Relaxed structures from a DFT study of these cases:
- a 2-atom Ir cluster on TiN(111), with a full layer of O in the places of the next N, and H on one O in three
- a single Ir adatom on TiN(111), with a full layer of O in the places of the next N, and H on one O in three
- a 3-atom Ir cluster on TiN(111), with a full layer of O in the places of the next N, and H on one O in three
- a 4-atom Ir cluster on TiN(111), with a full layer of O in the places of the next N, and H on one O in three
- a 5-atom Ir cluster on TiN(111), with a full layer of O in the places of the next N, and H on one O in three
- a 6-atom Ir cluster on TiN(111), with a full layer of O in the places of the next N, and H on one O in three

They can include metastable forms and reference structures, such as a clean host or a free molecule. Learned potentials proposed many of the starting structures, and made any amorphous part.

A slab (H4Ir5N36O24Ti48, net moment 3.8 μB), relaxed in r2SCAN+rVV10 with the first 48 atoms held:
117
Lattice="10.3475 0 0 -5.1737 8.9612 0 0 0 28.8" pbc="T T F"
O 4.307 1.491 2
O 9.481 1.491 2
O 1.72 2.984 2
O 6.894 2.984 2
O -0.866 4.478 2
O 4.307 4.478 2
O 1.72 5.971 2
O 6.894 5.971 2
O -0.866 7.465 2
O 4.307 7.465 2
O -3.454 8.958 2
O 1.72 8.958 2
Ti 0.858 1.491 2.95
Ti 6.032 1.491 2.95
Ti 3.445 2.984 2.95
Ti 8.618 2.984 2.95
Ti 0.858 4.478 2.95
Ti 6.032 4.478 2.95
Ti -1.729 5.971 2.95
Ti 3.445 5.971 2.95
Ti 0.858 7.465 2.95
Ti 6.031 7.465 2.95
Ti -1.729 8.958 2.95
Ti 3.445 8.958 2.95
N 2.583 1.491 4.17
N 7.756 1.491 4.17
N -0.004 2.984 4.17
N 5.17 2.984 4.17
N 2.583 4.478 4.17
N 7.756 4.478 4.17
N -0.004 5.971 4.17
N 5.17 5.971 4.17
N -2.591 7.465 4.17
N 2.583 7.465 4.17
N -0.004 8.958 4.17
N 5.17 8.958 4.17
Ti 4.307 1.491 5.389
Ti 9.481 1.491 5.389
Ti 1.72 2.984 5.389
Ti 6.894 2.984 5.389
Ti -0.866 4.478 5.389
Ti 4.307 4.478 5.389
Ti 1.72 5.971 5.389
Ti 6.894 5.971 5.389
Ti -0.866 7.465 5.389
Ti 4.307 7.465 5.389
Ti -3.454 8.958 5.389
Ti 1.72 8.958 5.389
N 0.855 1.494 6.615
N 6.028 1.49 6.614
N 3.445 2.984 6.613
N 8.621 2.987 6.615
N 0.858 4.476 6.617
N 6.033 4.477 6.616
N -1.728 5.974 6.618
N 3.447 5.974 6.615
N 0.862 7.461 6.616
N 6.036 7.465 6.617
N -1.733 8.954 6.614
N 3.442 8.956 6.612
Ti 2.582 1.491 7.835
Ti 7.757 1.493 7.832
Ti 5.167 2.986 7.846
Ti -2.588 4.486 7.85
Ti 2.588 4.482 7.848
Ti -0.009 5.967 7.844
Ti 5.172 5.971 7.837
Ti -0.008 8.951 7.838
Ti 5.164 8.956 7.846
Ti -0.007 2.991 7.857
Ti -2.59 7.456 7.868
Ti 2.586 7.462 7.855
N -0.856 1.493 9.063
N 4.314 1.506 9.069
N 1.709 2.98 9.069
N 6.882 2.975 9.057
N -0.859 4.47 9.078
N 4.302 4.467 9.061
N -3.45 5.98 9.074
N 1.723 5.982 9.066
N -0.874 7.469 9.071
N 4.295 7.464 9.072
N -3.446 8.955 9.069
N 1.729 8.953 9.064
Ti 8.563 2.949 10.223
Ti 0.909 4.527 10.244
Ti 6.033 4.504 10.192
Ti -1.695 5.934 10.228
Ti 3.463 5.914 10.239
Ti 0.799 7.48 10.238
Ti 5.971 7.485 10.241
Ti 3.489 0.072 10.261
Ti 8.658 0.066 10.257
Ti 0.893 1.423 10.269
Ti 6.068 1.421 10.258
Ti 3.362 2.99 10.264
O 2.583 1.496 11.264
O 7.751 1.484 11.264
O 7.717 4.405 11.285
O 2.589 4.478 11.27
O -2.581 7.514 11.334
O -0.003 8.96 11.269
O 5.16 8.959 11.273
O -0.009 2.993 11.387
O 5.165 2.983 11.382
O 0.07 5.987 11.377
O 5.138 5.97 11.372
O 2.588 7.473 11.391
H 5.183 3.06 12.347
H -2.608 7.413 12.311
H -0.028 3.091 12.352
H 2.593 7.476 12.355
Ir -2.632 4.841 13.287
Ir -0.593 6.007 13.339
Ir 5.761 6.135 13.327
Ir -3.84 7.057 15.328
Ir -1.848 5.847 15.388

A slab (H4Ir5N36O24Ti48, net moment 2.8 μB), relaxed in r2SCAN+rVV10 with the first 48 atoms held:
117
Lattice="10.3475 0 0 -5.1737 8.9612 0 0 0 28.8" pbc="T T F"
O 4.307 1.491 2
O 9.481 1.491 2
O 1.72 2.984 2
O 6.894 2.984 2
O -0.866 4.478 2
O 4.307 4.478 2
O 1.72 5.971 2
O 6.894 5.971 2
O -0.866 7.465 2
O 4.307 7.465 2
O -3.454 8.958 2
O 1.72 8.958 2
Ti 0.858 1.491 2.95
Ti 6.032 1.491 2.95
Ti 3.445 2.984 2.95
Ti 8.618 2.984 2.95
Ti 0.858 4.478 2.95
Ti 6.032 4.478 2.95
Ti -1.729 5.971 2.95
Ti 3.445 5.971 2.95
Ti 0.858 7.465 2.95
Ti 6.031 7.465 2.95
Ti -1.729 8.958 2.95
Ti 3.445 8.958 2.95
N 2.583 1.491 4.17
N 7.756 1.491 4.17
N -0.004 2.984 4.17
N 5.17 2.984 4.17
N 2.583 4.478 4.17
N 7.756 4.478 4.17
N -0.004 5.971 4.17
N 5.17 5.971 4.17
N -2.591 7.465 4.17
N 2.583 7.465 4.17
N -0.004 8.958 4.17
N 5.17 8.958 4.17
Ti 4.307 1.491 5.389
Ti 9.481 1.491 5.389
Ti 1.72 2.984 5.389
Ti 6.894 2.984 5.389
Ti -0.866 4.478 5.389
Ti 4.307 4.478 5.389
Ti 1.72 5.971 5.389
Ti 6.894 5.971 5.389
Ti -0.866 7.465 5.389
Ti 4.307 7.465 5.389
Ti -3.454 8.958 5.389
Ti 1.72 8.958 5.389
N 8.618 0 6.61
N 0.854 1.496 6.61
N 6.03 1.487 6.606
N 3.446 2.981 6.611
N 8.618 2.986 6.611
N 0.863 4.475 6.614
N 6.03 4.474 6.611
N -1.73 5.97 6.608
N 3.449 5.97 6.611
N 0.862 7.461 6.61
N 6.027 7.468 6.612
N -1.733 8.954 6.608
Ti 10.341 0.005 7.835
Ti 2.576 1.479 7.817
Ti 7.751 1.498 7.822
Ti -0.015 2.988 7.84
Ti 5.174 2.975 7.836
Ti 2.594 4.473 7.822
Ti 7.754 4.484 7.832
Ti -0.011 5.968 7.82
Ti 5.179 5.967 7.841
Ti -2.596 7.455 7.816
Ti 2.591 7.461 7.817
Ti -0.015 8.945 7.815
N 4.307 1.502 9.045
N 9.483 1.482 9.068
N 1.723 2.981 9.07
N 6.897 2.984 9.059
N -0.851 4.474 9.053
N 4.299 4.481 9.068
N -3.448 5.984 9.059
N 1.719 5.966 9.066
N -0.862 7.47 9.053
N 4.29 7.46 9.058
N 1.718 8.949 9.052
N -3.454 8.96 9.066
Ti 3.477 0.065 10.233
Ti -1.709 2.968 10.235
Ti 6.011 4.501 10.233
Ti -1.688 5.95 10.203
Ti 5.97 7.463 10.234
Ti 0.862 1.497 10.338
Ti 6.029 1.475 10.256
Ti 3.441 2.995 10.301
Ti 0.854 4.485 10.321
Ti 3.452 5.974 10.333
Ti 0.856 7.468 10.318
Ti 3.459 8.949 10.297
O 0 0.002 11.242
O 2.582 1.484 11.245
O 0.001 2.989 11.244
O 2.581 4.48 11.242
O -0.002 5.975 11.243
O 5.172 5.977 11.244
O 2.57 7.461 11.24
O -0.022 8.93 11.243
O 7.739 1.454 11.294
O 5.176 2.97 11.302
O -2.57 4.547 11.328
O -2.59 7.474 11.371
H -2.588 7.465 12.337
Ir 6.438 2.12 12.891
Ir 7.643 4.188 13.311
H 5.05 4.855 14.705
Ir 7.36 1.3 14.891
Ir 5.877 3.498 14.879
H -0.195 3.188 15.215
Ir -1.79 3.307 15.261
H 6.602 0.056 15.586

A slab (H4Ir5N36O24Ti48, net moment 2.4 μB), relaxed in RPBE with the first 48 atoms held:
117
Lattice="10.3475 0 0 -5.1737 8.9612 0 0 0 28.8" pbc="T T F"
O 4.307 1.491 2
O 9.481 1.491 2
O 1.72 2.984 2
O 6.894 2.984 2
O -0.866 4.478 2
O 4.307 4.478 2
O 1.72 5.971 2
O 6.894 5.971 2
O -0.866 7.465 2
O 4.307 7.465 2
O -3.454 8.958 2
O 1.72 8.958 2
Ti 0.858 1.491 2.95
Ti 6.032 1.491 2.95
Ti 3.445 2.984 2.95
Ti 8.619 2.984 2.95
Ti 0.858 4.478 2.95
Ti 6.032 4.478 2.95
Ti -1.729 5.971 2.95
Ti 3.445 5.971 2.95
Ti 0.858 7.465 2.95
Ti 6.031 7.465 2.95
Ti -1.729 8.958 2.95
Ti 3.445 8.958 2.95
N 2.583 1.491 4.17
N 7.756 1.491 4.17
N -0.004 2.984 4.17
N 5.17 2.984 4.17
N 2.583 4.478 4.17
N 7.756 4.478 4.17
N -0.004 5.971 4.17
N 5.17 5.971 4.17
N -2.591 7.465 4.17
N 2.583 7.465 4.17
N -0.004 8.958 4.17
N 5.17 8.958 4.17
Ti 4.307 1.491 5.389
Ti 9.481 1.491 5.389
Ti 1.72 2.984 5.389
Ti 6.894 2.984 5.389
Ti -0.866 4.478 5.389
Ti 4.307 4.478 5.389
Ti 1.72 5.971 5.389
Ti 6.894 5.971 5.389
Ti -0.866 7.465 5.389
Ti 4.307 7.465 5.389
Ti -3.454 8.958 5.389
Ti 1.72 8.958 5.389
N 0.855 1.493 6.647
N 6.028 1.491 6.646
N 3.445 2.985 6.646
N 8.621 2.987 6.646
N 0.86 4.477 6.649
N 6.033 4.478 6.648
N -1.728 5.974 6.649
N 3.447 5.974 6.648
N 0.862 7.461 6.649
N 6.036 7.464 6.649
N -1.733 8.953 6.646
N 3.442 8.956 6.644
Ti 2.585 1.489 7.884
Ti 7.758 1.494 7.882
Ti -0.007 2.992 7.906
Ti 5.167 2.988 7.897
Ti -2.589 4.485 7.903
Ti 2.589 4.485 7.904
Ti -0.009 5.966 7.895
Ti 5.171 5.97 7.893
Ti -2.591 7.455 7.917
Ti 2.587 7.462 7.91
Ti -0.008 8.951 7.89
Ti 5.164 8.953 7.899
N -0.857 1.493 9.133
N 4.312 1.505 9.14
N 1.708 2.983 9.143
N 6.881 2.978 9.133
N -0.856 4.468 9.149
N 4.305 4.469 9.138
N -3.449 5.979 9.149
N 1.726 5.983 9.145
N -0.873 7.467 9.142
N 4.297 7.463 9.147
N -3.447 8.953 9.141
N 1.726 8.95 9.138
Ti 3.486 0.069 10.347
Ti 8.657 0.066 10.344
Ti 6.067 1.419 10.347
Ti 8.565 2.953 10.313
Ti 0.901 4.539 10.346
Ti 6.035 4.509 10.294
Ti -1.688 5.932 10.314
Ti 3.471 5.917 10.341
Ti 0.794 7.468 10.34
Ti 5.969 7.479 10.335
Ti 0.894 1.422 10.357
Ti 3.362 2.99 10.351
O 5.168 0.003 11.387
O 10.334 0.003 11.389
O 2.583 1.495 11.382
O 7.751 1.483 11.38
O 7.732 4.407 11.428
O 2.588 4.476 11.391
O -0.004 2.988 11.513
O 5.162 2.977 11.508
O 0.052 5.981 11.527
O 5.148 5.977 11.54
O -2.581 7.504 11.46
O 2.584 7.478 11.521
H -2.522 7.367 12.44
H 5.173 3.049 12.479
H -0.022 3.08 12.483
H 2.58 7.495 12.491
Ir -2.659 4.809 13.469
Ir 5.707 6.05 13.571
Ir -0.61 6.061 13.562
Ir -1.952 5.674 15.596
Ir -3.963 6.89 15.661

A slab (H4Ir5N36O24Ti48, net moment 2 μB), relaxed in PBEsol with the first 48 atoms held:
117
Lattice="10.3475 0 0 -5.1737 8.9612 0 0 0 28.8" pbc="T T F"
O 4.307 1.491 2
O 9.481 1.491 2
O 1.72 2.984 2
O 6.894 2.984 2
O -0.866 4.478 2
O 4.307 4.478 2
O 1.72 5.971 2
O 6.894 5.971 2
O -0.866 7.465 2
O 4.307 7.465 2
O -3.454 8.958 2
O 1.72 8.958 2
Ti 0.858 1.491 2.95
Ti 6.032 1.491 2.95
Ti 3.445 2.984 2.95
Ti 8.619 2.984 2.95
Ti 0.858 4.478 2.95
Ti 6.032 4.478 2.95
Ti -1.729 5.971 2.95
Ti 3.445 5.971 2.95
Ti 0.858 7.465 2.95
Ti 6.031 7.465 2.95
Ti -1.729 8.958 2.95
Ti 3.445 8.958 2.95
N 2.583 1.491 4.17
N 7.756 1.491 4.17
N -0.004 2.984 4.17
N 5.17 2.984 4.17
N 2.583 4.478 4.17
N 7.756 4.478 4.17
N -0.004 5.971 4.17
N 5.17 5.971 4.17
N -2.591 7.465 4.17
N 2.583 7.465 4.17
N -0.004 8.958 4.17
N 5.17 8.958 4.17
Ti 4.307 1.491 5.389
Ti 9.481 1.491 5.389
Ti 1.72 2.984 5.389
Ti 6.894 2.984 5.389
Ti -0.866 4.478 5.389
Ti 4.307 4.478 5.389
Ti 1.72 5.971 5.389
Ti 6.894 5.971 5.389
Ti -0.866 7.465 5.389
Ti 4.307 7.465 5.389
Ti -3.454 8.958 5.389
Ti 1.72 8.958 5.389
N 0.854 1.493 6.602
N 6.029 1.492 6.598
N 3.446 2.984 6.596
N 8.619 2.991 6.602
N 0.857 4.477 6.602
N 6.034 4.479 6.603
N -1.73 5.975 6.608
N 3.448 5.975 6.6
N -4.31 7.465 6.607
N 0.861 7.46 6.602
N -1.735 8.95 6.602
N 3.444 8.956 6.597
Ti 2.584 1.49 7.805
Ti 7.758 1.492 7.804
Ti -0.009 2.989 7.832
Ti 5.166 2.985 7.821
Ti -2.589 4.489 7.834
Ti 2.59 4.481 7.815
Ti -0.01 5.966 7.822
Ti 5.173 5.973 7.817
Ti 2.586 7.464 7.829
Ti -0.006 8.955 7.804
Ti 5.165 8.955 7.823
Ti -2.593 7.454 7.857
N -0.854 1.491 9.023
N 4.315 1.509 9.027
N 1.709 2.978 9.028
N 6.881 2.976 9.021
N -0.864 4.477 9.05
N 4.301 4.466 9.02
N 1.72 5.983 9.02
N -0.876 7.459 9.042
N 4.304 7.467 9.039
N -3.451 8.951 9.039
N 1.728 8.954 9.023
N -3.44 5.981 9.064
Ti 6.023 4.499 10.147
Ti 3.489 0.077 10.205
Ti 8.659 0.067 10.207
Ti 0.894 1.423 10.223
Ti 6.069 1.42 10.207
Ti 8.568 2.94 10.172
Ti 3.361 2.993 10.213
Ti 0.907 4.527 10.189
Ti -1.685 5.928 10.249
Ti 3.447 5.916 10.176
Ti 0.804 7.487 10.188
Ti 5.974 7.483 10.233
O 5.169 0.001 11.22
O 10.328 0.008 11.233
O 2.584 1.503 11.211
O 7.75 1.478 11.214
O 2.588 4.474 11.214
O -0.008 2.996 11.336
O 5.162 2.979 11.326
O 7.704 4.354 11.262
O 0.137 5.983 11.338
O 5.086 5.955 11.328
O 2.588 7.476 11.331
O -2.577 7.559 11.284
H -0.044 3.106 12.307
H 5.205 3.083 12.299
H -2.344 7.368 12.263
H 2.576 7.453 12.305
Ir -0.742 6.156 13.14
Ir -2.782 4.905 13.196
Ir 5.666 6.206 13.243
Ir -2.038 5.892 15.196
Ir -3.972 7.163 15.226

A slab (H4Ir6N36O24Ti48, net moment 4.9 μB), relaxed in r2SCAN+rVV10 with the first 48 atoms held:
118
Lattice="10.3475 0 0 -5.1737 8.9612 0 0 0 28.8" pbc="T T F"
O 4.307 1.491 2
O 9.481 1.491 2
O 1.72 2.984 2
O 6.894 2.984 2
O -0.866 4.478 2
O 4.307 4.478 2
O 1.72 5.971 2
O 6.894 5.971 2
O -0.866 7.465 2
O 4.307 7.465 2
O -3.454 8.958 2
O 1.72 8.958 2
Ti 0.858 1.491 2.95
Ti 6.032 1.491 2.95
Ti 3.445 2.984 2.95
Ti 8.618 2.984 2.95
Ti 0.858 4.478 2.95
Ti 6.032 4.478 2.95
Ti -1.729 5.971 2.95
Ti 3.445 5.971 2.95
Ti 0.858 7.465 2.95
Ti 6.031 7.465 2.95
Ti -1.729 8.958 2.95
Ti 3.445 8.958 2.95
N 2.583 1.491 4.17
N 7.756 1.491 4.17
N -0.004 2.984 4.17
N 5.17 2.984 4.17
N 2.583 4.478 4.17
N 7.756 4.478 4.17
N -0.004 5.971 4.17
N 5.17 5.971 4.17
N -2.591 7.465 4.17
N 2.583 7.465 4.17
N -0.004 8.958 4.17
N 5.17 8.958 4.17
Ti 4.307 1.491 5.389
Ti 9.481 1.491 5.389
Ti 1.72 2.984 5.389
Ti 6.894 2.984 5.389
Ti -0.866 4.478 5.389
Ti 4.307 4.478 5.389
Ti 1.72 5.971 5.389
Ti 6.894 5.971 5.389
Ti -0.866 7.465 5.389
Ti 4.307 7.465 5.389
Ti -3.454 8.958 5.389
Ti 1.72 8.958 5.389
N 0.857 1.494 6.619
N 6.029 1.497 6.615
N -1.722 2.985 6.613
N 3.448 2.987 6.616
N 0.859 4.475 6.616
N 6.032 4.476 6.617
N -1.728 5.977 6.617
N 3.442 5.974 6.618
N 0.862 7.467 6.618
N 6.036 7.463 6.616
N -1.732 8.957 6.616
N 3.442 8.954 6.614
Ti 5.168 0.002 7.841
Ti 2.583 1.497 7.83
Ti 7.756 1.49 7.827
Ti -2.585 4.477 7.841
Ti -0.001 5.969 7.83
Ti 5.164 5.969 7.828
Ti 5.169 8.955 7.841
Ti 0.002 2.991 7.862
Ti 5.167 2.991 7.863
Ti 2.585 4.478 7.859
Ti -2.59 7.469 7.872
Ti 2.585 7.462 7.86
N -0.865 1.5 9.066
N 4.312 1.51 9.069
N 1.715 2.98 9.073
N 6.886 2.982 9.066
N -0.851 4.463 9.069
N 4.317 4.477 9.072
N 1.718 5.98 9.072
N 6.892 5.973 9.062
N -0.867 7.464 9.064
N 4.287 7.462 9.069
N -3.45 8.96 9.064
N 1.729 8.954 9.066
Ti 3.495 0.06 10.234
Ti 0.879 1.434 10.241
Ti 3.386 3.011 10.248
Ti 6.072 4.527 10.246
Ti -1.697 5.898 10.226
Ti 3.458 5.909 10.247
Ti 0.799 7.482 10.243
Ti 5.954 7.482 10.228
Ti 8.658 0.07 10.262
Ti 6.074 1.426 10.256
Ti 8.54 2.987 10.257
Ti 0.909 4.52 10.251
O -2.592 7.462 11.201
O 5.177 0.013 11.257
O 7.756 1.49 11.266
O 2.582 4.479 11.275
O 7.764 4.465 11.257
O 5.153 8.957 11.258
O 2.581 1.548 11.405
O -0.012 2.978 11.391
O 5.178 2.981 11.392
O 0.045 5.947 11.405
O 5.125 5.944 11.405
O 2.581 7.474 11.392
H -2.598 7.451 12.192
H -0.006 2.969 12.358
H 5.179 2.986 12.359
H 2.571 7.468 12.358
Ir 2.663 0.669 13.213
Ir -0.739 6.338 13.216
Ir 5.848 6.447 13.217
Ir -2.628 5.971 14.589
Ir -1.258 8.186 14.605
Ir -3.863 8.26 14.594

A slab (H4Ir6N36O24Ti48, net moment 5.1 μB), relaxed in r2SCAN+rVV10 with the first 48 atoms held:
118
Lattice="10.3475 0 0 -5.1737 8.9612 0 0 0 28.8" pbc="T T F"
O 4.307 1.491 2
O 9.481 1.491 2
O 1.72 2.984 2
O 6.894 2.984 2
O -0.866 4.478 2
O 4.307 4.478 2
O 1.72 5.971 2
O 6.894 5.971 2
O -0.866 7.465 2
O 4.307 7.465 2
O -3.454 8.958 2
O 1.72 8.958 2
Ti 0.858 1.491 2.95
Ti 6.032 1.491 2.95
Ti 3.445 2.984 2.95
Ti 8.618 2.984 2.95
Ti 0.858 4.478 2.95
Ti 6.032 4.478 2.95
Ti -1.729 5.971 2.95
Ti 3.445 5.971 2.95
Ti 0.858 7.465 2.95
Ti 6.031 7.465 2.95
Ti -1.729 8.958 2.95
Ti 3.445 8.958 2.95
N 2.583 1.491 4.17
N 7.756 1.491 4.17
N -0.004 2.984 4.17
N 5.17 2.984 4.17
N 2.583 4.478 4.17
N 7.756 4.478 4.17
N -0.004 5.971 4.17
N 5.17 5.971 4.17
N -2.591 7.465 4.17
N 2.583 7.465 4.17
N -0.004 8.958 4.17
N 5.17 8.958 4.17
Ti 4.307 1.491 5.389
Ti 9.481 1.491 5.389
Ti 1.72 2.984 5.389
Ti 6.894 2.984 5.389
Ti -0.866 4.478 5.389
Ti 4.307 4.478 5.389
Ti 1.72 5.971 5.389
Ti 6.894 5.971 5.389
Ti -0.866 7.465 5.389
Ti 4.307 7.465 5.389
Ti -3.454 8.958 5.389
Ti 1.72 8.958 5.389
N 0.854 1.494 6.618
N 6.023 1.493 6.606
N -1.725 2.987 6.614
N 3.441 2.986 6.615
N 0.856 4.476 6.618
N 6.028 4.483 6.611
N -1.723 5.974 6.62
N 3.443 5.974 6.621
N -4.307 7.466 6.614
N 0.866 7.461 6.62
N -1.728 8.951 6.61
N 3.448 8.959 6.613
Ti 2.581 1.482 7.815
Ti 7.736 1.489 7.818
Ti 5.177 2.995 7.845
Ti 2.575 4.48 7.84
Ti 7.753 4.483 7.823
Ti 5.167 5.985 7.85
Ti 5.17 8.945 7.833
Ti -0.002 8.953 7.832
Ti 0.003 2.989 7.877
Ti 0.004 5.968 7.86
Ti -2.583 7.469 7.875
Ti 2.599 7.479 7.852
N 4.323 1.507 9.042
N 9.484 1.478 9.041
N 6.854 2.988 9.044
N 1.702 3.001 9.084
N -0.846 4.487 9.086
N 4.314 4.482 9.055
N -3.446 5.983 9.067
N 1.713 5.96 9.107
N -0.857 7.452 9.055
N 4.298 7.471 9.076
N -3.453 8.943 9.064
N 1.732 8.954 9.063
Ti 3.508 0.023 10.175
Ti 3.395 3.016 10.207
Ti 8.51 2.979 10.165
Ti 6.054 4.55 10.244
Ti -1.703 5.94 10.24
Ti 3.489 5.926 10.246
Ti 0.797 7.514 10.25
Ti 8.659 0.059 10.254
Ti 0.926 1.413 10.254
Ti 6.078 1.433 10.255
Ti 5.964 7.453 10.259
Ti 0.863 4.506 10.45
O -0.102 2.869 11.146
O 7.755 1.503 11.247
O 5.156 0.042 11.297
O 2.703 1.495 11.283
O 2.638 4.495 11.299
O 7.722 4.463 11.346
O 5.172 5.97 11.277
O 5.175 2.995 11.368
O 0.043 6.089 11.389
O -2.594 7.474 11.383
O 2.586 7.476 11.393
O 5.153 8.929 11.426
H -0.3 2.743 12.178
H 5.084 2.982 12.333
H -2.589 7.649 12.347
H 2.57 7.464 12.359
Ir 0.522 4.815 12.989
Ir 0.553 0.905 13.231
Ir 3.097 1.064 13.17
Ir -1.97 4.782 13.288
Ir -0.721 2.911 14.039
Ir 1.721 2.796 14.176

A slab (H4Ir6N36O24Ti48, net moment 0.9 μB), relaxed in r2SCAN+rVV10 with the first 48 atoms held:
118
Lattice="10.3475 0 0 -5.1737 8.9612 0 0 0 28.8" pbc="T T F"
O 4.307 1.491 2
O 9.481 1.491 2
O 1.72 2.984 2
O 6.894 2.984 2
O -0.866 4.478 2
O 4.307 4.478 2
O 1.72 5.971 2
O 6.894 5.971 2
O -0.866 7.465 2
O 4.307 7.465 2
O -3.454 8.958 2
O 1.72 8.958 2
Ti 0.858 1.491 2.95
Ti 6.032 1.491 2.95
Ti 3.445 2.984 2.95
Ti 8.618 2.984 2.95
Ti 0.858 4.478 2.95
Ti 6.032 4.478 2.95
Ti -1.729 5.971 2.95
Ti 3.445 5.971 2.95
Ti 0.858 7.465 2.95
Ti 6.031 7.465 2.95
Ti -1.729 8.958 2.95
Ti 3.445 8.958 2.95
N 2.583 1.491 4.17
N 7.756 1.491 4.17
N -0.004 2.984 4.17
N 5.17 2.984 4.17
N 2.583 4.478 4.17
N 7.756 4.478 4.17
N -0.004 5.971 4.17
N 5.17 5.971 4.17
N -2.591 7.465 4.17
N 2.583 7.465 4.17
N -0.004 8.958 4.17
N 5.17 8.958 4.17
Ti 4.307 1.491 5.389
Ti 9.481 1.491 5.389
Ti 1.72 2.984 5.389
Ti 6.894 2.984 5.389
Ti -0.866 4.478 5.389
Ti 4.307 4.478 5.389
Ti 1.72 5.971 5.389
Ti 6.894 5.971 5.389
Ti -0.866 7.465 5.389
Ti 4.307 7.465 5.389
Ti -3.454 8.958 5.389
Ti 1.72 8.958 5.389
N 0.857 1.494 6.617
N 6.032 1.493 6.615
N 3.448 2.983 6.615
N 8.622 2.986 6.615
N 0.858 4.473 6.615
N 6.029 4.478 6.616
N -1.732 5.974 6.615
N 3.444 5.973 6.615
N 0.861 7.462 6.615
N 6.034 7.468 6.616
N -1.729 8.955 6.614
N 3.444 8.957 6.615
Ti 10.341 0.002 7.84
Ti 2.582 1.486 7.847
Ti 7.763 1.494 7.841
Ti 2.585 4.479 7.841
Ti 7.757 4.475 7.839
Ti -0.008 5.966 7.843
Ti 5.173 5.977 7.847
Ti 0 8.96 7.838
Ti -0.011 2.983 7.861
Ti 5.174 2.984 7.853
Ti -2.596 7.465 7.856
Ti 2.585 7.466 7.852
N -0.855 1.497 9.065
N 4.304 1.503 9.067
N 1.715 2.99 9.073
N 6.881 2.987 9.064
N -0.855 4.475 9.066
N 4.304 4.467 9.07
N -3.445 5.978 9.066
N 1.727 5.983 9.077
N -0.874 7.468 9.069
N 4.298 7.455 9.064
N -3.446 8.948 9.072
N 1.718 8.945 9.062
Ti 8.632 0.024 10.197
Ti 0.907 1.45 10.237
Ti 6.037 1.433 10.23
Ti 8.577 2.988 10.196
Ti 6.034 4.544 10.232
Ti -1.688 5.926 10.238
Ti 5.974 7.452 10.234
Ti 3.486 0.064 10.259
Ti 3.373 2.979 10.282
Ti 0.895 4.545 10.27
Ti 3.486 5.907 10.273
Ti 0.781 7.459 10.273
O 2.584 1.483 11.27
O 7.731 1.482 11.291
O 2.584 4.479 11.267
O -0.007 5.971 11.27
O 5.169 5.978 11.269
O -0.003 8.956 11.263
O 0.004 2.993 11.365
O 5.175 2.979 11.379
O 7.746 4.495 11.355
O -2.588 7.465 11.393
O 2.585 7.469 11.384
O 5.183 8.938 11.361
H -0.078 2.903 12.333
H 5.377 3.055 12.336
H 2.694 7.587 12.345
H -2.571 7.468 12.358
Ir 9.951 0.277 13.327
Ir 7.596 3.996 13.337
Ir 8.039 1.662 13.36
Ir 9.96 0.348 15.652
Ir 8.034 1.653 15.662
Ir 7.575 3.933 15.663
